Relaxed surfaces of Lu2CrO6 (C2/c)

Miller indices refer to the conventional cell with roughly a = 13.0 Å, b = 4.3 Å, c = 8.0 Å, beta = 108.8°. A slab's termination, or an adsorbate's site, needn't be the most stable one. Unless it was free, the lattice is the bulk crystal's, which may come from another functional.

A (310) slab (6 Cr, 12 Lu and 36 O atoms), relaxed in r2SCAN with the first 20 atoms held:
54
Lattice="8.0609 0 0 2.1439 8.8582 0 0 0 24.0495" pbc="T T F"
O 8.229 8.485 9.342
O 1.976 3.518 9.372
O 2.106 6.74 9.903
O 4.719 2.258 10.039
O 7.373 2.297 9.997
O 6.136 6.982 10.129
O 6.006 4.576 10.363
Cr 6.046 2.99 10.685
Lu 4.1 6.143 10.691
Lu 8.13 6.235 10.777
Lu 7.992 0.056 10.884
Lu 3.961 0.148 10.97
Cr 2.015 3.301 10.976
O 2.054 1.715 11.298
O 4.068 8.167 11.532
O 3.342 4.033 11.622
O 8.749 3.993 11.664
O 8.099 8.409 11.758
O 6.085 2.773 12.289
O 1.976 6.664 12.319
O 2.432 0.914 6.329
O 2.089 3.916 7.022
O 9.385 7.809 7.011
O 5.656 1.206 7.198
O 6.79 7.607 7.194
O 6.136 3.815 7.441
Cr 2.067 0.286 7.736
O 4.059 7.485 7.719
Cr 8.062 8.531 7.674
Lu 4.071 3.047 7.86
Lu 8.225 3.251 7.907
Lu 2.167 5.923 7.931
Lu 6.052 5.826 8.184
O 0.67 1.007 8.31
O 4.054 5.069 8.704
O 8.148 5.31 8.709
O 3.256 0.788 8.788
O 4.906 5.604 12.737
O 7.977 0.931 12.967
O 4.007 1.146 12.984
Lu 2.006 0.42 13.493
O 7.378 5.176 13.546
Lu 5.888 0.283 13.763
Lu 7.891 2.964 13.788
Lu 4.002 3.193 13.855
Cr 5.95 5.922 13.974
Cr 2.166 6.569 13.98
O 6.191 7.559 14.153
O 1.938 2.421 14.251
O 2.448 5.023 14.406
O 3.444 7.481 14.465
O 5.982 2.272 14.651
O 8.917 7.271 14.68
O 5.321 5.139 15.223

A (310) slab with H added as an adsorbate (6 Cr, 1 H, 12 Lu and 36 O atoms, net moment 1 μB), relaxed in r2SCAN with the first 17 atoms held:
55
Lattice="8.0609 0 0 2.1439 8.8582 0 0 0 24.0495" pbc="T T F"
O 2.432 0.914 6.328
O 2.089 3.916 7.021
O 9.385 7.809 7.01
O 5.656 1.206 7.197
O 6.79 7.607 7.193
O 6.136 3.815 7.44
Cr 2.067 0.286 7.735
O 4.059 7.485 7.718
Cr 8.062 8.531 7.673
Lu 4.071 3.047 7.859
Lu 8.225 3.251 7.906
Lu 2.167 5.923 7.93
Lu 6.052 5.826 8.183
O 0.67 1.007 8.309
O 4.054 5.069 8.703
O 8.148 5.31 8.708
O 3.256 0.788 8.787
O 8.205 8.529 9.33
O 1.937 3.445 9.495
O 4.735 2.294 9.929
O 7.46 2.202 10.018
O 2.131 6.757 10.01
O 6.09 6.996 10.089
O 6.156 4.678 10.414
Cr 6.105 3.032 10.588
Lu 8.112 6.199 10.708
Lu 7.944 0.005 10.839
Lu 4.072 0.163 10.772
Lu 4.135 6.076 10.881
Cr 1.902 3.341 11.11
O 1.786 1.786 11.535
O 4.151 8.184 11.483
O 3.313 3.957 11.723
O 8.106 8.171 11.744
O 8.669 4.182 11.752
O 6.021 2.852 12.274
O 2.295 6.444 12.566
O 4.01 1.043 12.914
O 7.944 0.727 13.011
O 5.023 5.38 12.987
Lu 2.034 0.24 13.428
Lu 7.713 2.804 13.656
Lu 4.27 3.095 13.668
Lu 5.886 0.051 13.753
O 7.427 4.983 14.033
Cr 2.362 6.421 14.202
O 6.298 7.494 14.227
Cr 6.03 5.842 14.251
O 1.871 2.316 14.374
O 5.964 2.109 14.64
O 2.676 4.886 14.684
O 3.599 7.427 14.663
O 9.05 7.129 14.77
H 1.922 2.775 15.221
O 5.367 5.297 15.578

A (310) slab with H added as an adsorbate (6 Cr, 1 H, 12 Lu and 36 O atoms, net moment 1 μB), relaxed in r2SCAN with the first 17 atoms held:
55
Lattice="8.0609 0 0 2.1439 8.8582 0 0 0 24.0495" pbc="T T F"
O 2.432 0.914 6.328
O 2.089 3.916 7.021
O 9.385 7.809 7.01
O 5.656 1.206 7.197
O 6.79 7.607 7.193
O 6.136 3.815 7.44
Cr 2.067 0.286 7.735
O 4.059 7.485 7.718
Cr 8.062 8.531 7.673
Lu 4.071 3.047 7.859
Lu 8.225 3.251 7.906
Lu 2.167 5.923 7.93
Lu 6.052 5.826 8.183
O 0.67 1.007 8.309
O 4.054 5.069 8.703
O 8.148 5.31 8.708
O 3.256 0.788 8.787
O 8.198 8.527 9.323
O 1.943 3.368 9.406
O 4.74 2.258 10.011
O 2.139 6.726 10.009
O 7.399 2.167 10.074
O 6.108 6.859 10.145
O 6.107 4.502 10.409
Cr 6.076 2.914 10.706
Lu 8.188 6.134 10.748
Lu 3.988 0.056 10.781
Lu 4.089 5.971 10.906
Lu 10.158 8.823 10.853
Cr 1.888 3.216 11.045
O 1.801 1.557 11.275
O 4.151 8.041 11.525
O 3.299 3.92 11.715
O 8.106 8.127 11.721
O 8.613 4.069 11.754
O 6.021 2.705 12.332
O 2.183 6.437 12.563
O 4.043 1.025 12.898
O 7.909 0.766 12.997
O 4.986 5.307 13.043
Lu 2.033 0.32 13.388
Lu 7.991 2.906 13.592
Lu 5.883 0.058 13.666
Lu 3.899 3.172 13.673
O 1.929 2.381 14.087
O 7.418 4.967 14.094
Cr 2.31 6.484 14.201
O 6.306 7.457 14.18
Cr 6.011 5.819 14.278
O 3.564 7.479 14.607
O 2.618 4.962 14.716
O 5.944 2.191 14.771
O 9.016 7.217 14.79
O 5.362 5.362 15.646
H 5.968 2.28 15.729

A (310) slab (6 Cr, 12 Lu and 36 O atoms), relaxed in r2SCAN with the first 17 atoms held:
54
Lattice="8.0609 0 0 2.1439 8.8582 0 0 0 24.0495" pbc="T T F"
O 2.432 0.914 6.328
O 2.089 3.916 7.021
O 9.385 7.809 7.01
O 5.656 1.206 7.197
O 6.79 7.607 7.193
O 6.136 3.815 7.44
Cr 2.067 0.286 7.735
O 4.059 7.485 7.718
Cr 8.062 8.531 7.673
Lu 4.071 3.047 7.859
Lu 8.225 3.251 7.906
Lu 2.167 5.923 7.93
Lu 6.052 5.826 8.183
O 0.67 1.007 8.309
O 4.054 5.069 8.703
O 8.148 5.31 8.708
O 3.256 0.788 8.787
O 8.192 8.537 9.323
O 1.933 3.489 9.49
O 7.418 2.185 10.007
O 4.733 2.293 9.972
O 2.117 6.729 9.991
O 6.102 6.873 10.142
O 6.14 4.531 10.373
Cr 6.096 2.939 10.646
Lu 4.027 0.059 10.781
Lu 8.178 6.148 10.777
Lu 4.082 6.025 10.915
Lu 10.102 8.808 10.868
Cr 1.888 3.238 11.089
O 1.782 1.642 11.316
O 4.127 8.104 11.467
O 3.281 3.843 11.75
O 8.642 4.036 11.744
O 8.099 8.132 11.716
O 6.067 2.721 12.248
O 2.169 6.402 12.502
O 4.006 1.009 12.835
O 4.929 5.325 12.945
O 7.914 0.737 12.969
Lu 2.017 0.283 13.423
Lu 5.854 0.087 13.725
Lu 7.831 2.781 13.808
Lu 3.982 3.027 13.814
O 7.392 4.975 13.881
O 6.248 7.458 14.123
O 1.912 2.288 14.175
Cr 5.988 5.808 14.162
Cr 2.28 6.435 14.16
O 5.903 2.096 14.616
O 3.528 7.426 14.59
O 2.582 4.922 14.677
O 8.982 7.154 14.743
O 5.38 5.281 15.521
